Relaxed structures from a DFT study of P on O's site in MgO (Fm-3m)

They can include metastable forms, forms that only their symmetry keeps from distorting, and reference structures, such as a clean host or a free molecule. Many lattices were held, and may come from another functional. Learned potentials proposed many of the starting structures, and made any amorphous part.

A supercell with the defect (80 Mg, 79 O and 1 P atoms, charge +1), relaxed in HSE06:
160
Lattice="4.2038 8.4076 -8.4076 8.4076 8.4076 4.2038 8.4076 -8.4076 4.2038" pbc="T T T"
Mg 6.183 8.408 -6.39
Mg 8.389 6.103 -6.281
Mg 4.195 6.292 -6.313
O 6.281 6.269 -6.318
Mg 8.389 10.712 -6.281
O 6.379 8.408 -4.276
O 8.4 2.081 -4.182
Mg 10.504 2.096 -4.195
Mg 4.21 4.218 -4.214
O 6.313 4.188 -4.197
Mg 8.409 4.165 -4.17
O 10.508 4.177 -4.183
Mg 12.612 4.201 -4.2
O 4.222 6.317 -4.216
Mg 6.327 6.304 -4.218
O 8.421 6.264 -4.17
Mg 10.52 6.267 -4.179
O 12.633 6.308 -4.19
Mg 10.52 10.548 -4.178
O 12.633 10.508 -4.19
O 8.421 10.551 -4.17
O 10.508 12.639 -4.183
Mg 12.612 12.615 -4.2
Mg 8.486 8.408 -4.078
O 10.608 8.408 -4.092
Mg 12.697 8.408 -4.115
Mg 10.521 0 -2.106
O 12.594 0 -2.121
O 6.289 2.046 -2.059
O 2.093 2.102 -2.13
Mg 4.193 2.15 -2.143
Mg 8.388 2.086 -2.071
O 10.498 2.086 -2.086
Mg 12.603 2.115 -2.11
O 14.688 2.138 -2.114
O 4.21 4.227 -2.13
Mg 6.304 4.202 -2.095
O 8.396 4.172 -2.079
Mg 10.505 4.188 -2.091
O 12.605 4.204 -2.1
Mg 14.693 4.233 -2.106
O 16.815 4.265 -2.096
O 6.314 6.311 -2.111
Mg 8.409 6.28 -2.087
O 10.511 6.289 -2.089
Mg 12.613 6.296 -2.097
O 14.718 6.312 -2.102
Mg 6.316 8.408 -2.105
O 8.416 8.408 -2.084
Mg 10.535 8.408 -2.068
O 12.639 8.408 -2.075
Mg 14.737 8.408 -2.095
Mg 8.409 10.535 -2.087
O 10.511 10.526 -2.089
Mg 12.613 10.52 -2.096
O 14.718 10.503 -2.101
Mg 10.505 12.627 -2.091
O 12.604 12.611 -2.1
Mg 14.693 12.582 -2.106
O 16.815 12.55 -2.096
O 8.355 0 -2.038
Mg 3.947 0 -0.331
O 1.993 0 -0.104
O 4.158 2.183 -0.083
O 10.503 -4.182 -0.002
Mg 10.534 -2.104 0.003
O 8.367 -2.044 0.025
Mg 8.559 0 0.03
O 10.553 0 -0.001
Mg 12.633 0 -0.014
O 8.367 2.044 0.025
Mg 2.083 2.136 -0.016
Mg 10.534 2.104 0.003
O 12.629 2.09 -0.012
Mg 14.735 2.104 -0.014
Mg 4.193 4.24 -0.03
O 6.299 4.21 0.005
Mg 8.397 4.194 0.007
O 10.503 4.182 -0.002
Mg 12.618 4.19 -0.01
O 14.72 4.22 0.007
Mg 16.817 4.243 0.034
Mg 6.306 6.309 -0.004
O 8.402 6.298 -0.006
Mg 10.502 6.287 -0.011
O 12.615 6.294 -0.009
Mg 14.713 6.301 -0.015
O 16.807 6.327 0.022
Mg 18.912 6.312 0.009
Mg 8.388 8.408 -0.018
O 10.498 8.408 -0.019
Mg 12.6 8.408 -0.034
O 14.723 8.408 -0.027
Mg 16.825 8.408 -0.007
O 18.902 8.408 0.009
Mg 10.502 10.528 -0.01
O 12.615 10.522 -0.009
Mg 14.714 10.514 -0.014
Mg 6.233 -2.129 0.076
Mg 6.232 2.129 0.075
O 5.791 0 0.519
P 4.447 0 1.86
Mg 10.421 8.408 2.013
O 12.608 8.407 1.995
Mg 14.694 8.407 1.963
Mg 6.331 -4.242 2.118
O 8.428 -4.221 2.1
Mg 10.515 -4.202 2.093
Mg 8.448 -2.147 2.119
O 10.528 -2.101 2.095
Mg 12.629 -2.097 2.087
O 8.518 0 2.114
Mg 10.564 0 2.119
O 12.639 0 2.083
Mg 8.448 2.147 2.119
O 10.528 2.101 2.095
Mg 12.629 2.097 2.087
O 14.722 2.097 2.093
Mg 6.331 4.242 2.118
O 8.427 4.221 2.1
Mg 10.515 4.202 2.092
O 12.618 4.181 2.074
Mg 14.712 4.206 2.109
O 16.804 4.235 2.125
O 6.305 6.315 2.104
Mg 8.402 6.304 2.092
O 10.501 6.306 2.074
Mg 12.6 6.258 2.061
Mg 16.795 6.322 2.133
O 18.905 6.322 2.117
O 14.696 6.361 2.145
O 8.373 8.408 2.068
O 6.386 -2.184 2.153
O 6.386 2.184 2.153
Mg 6.638 0.001 2.363
O 12.566 6.225 4.121
O 8.395 -6.303 4.198
O 10.502 -4.184 4.197
Mg 10.524 -2.103 4.204
O 12.617 -2.092 4.193
O 10.541 0 4.213
Mg 12.629 0 4.199
O 14.711 0 4.192
Mg 10.524 2.103 4.204
O 12.617 2.092 4.193
Mg 14.714 2.099 4.199
O 16.809 2.11 4.198
O 10.502 4.184 4.197
Mg 12.601 4.167 4.174
O 14.707 4.198 4.209
Mg 16.805 4.213 4.211
O 8.395 6.304 4.198
Mg 10.491 6.272 4.188
Mg 12.616 -2.088 6.305
O 12.621 0 6.306
Mg 14.708 0 6.293
Mg 12.616 2.087 6.305
O 14.712 2.093 6.308
Mg 16.809 2.104 6.296
Mg 16.775 0 8.369
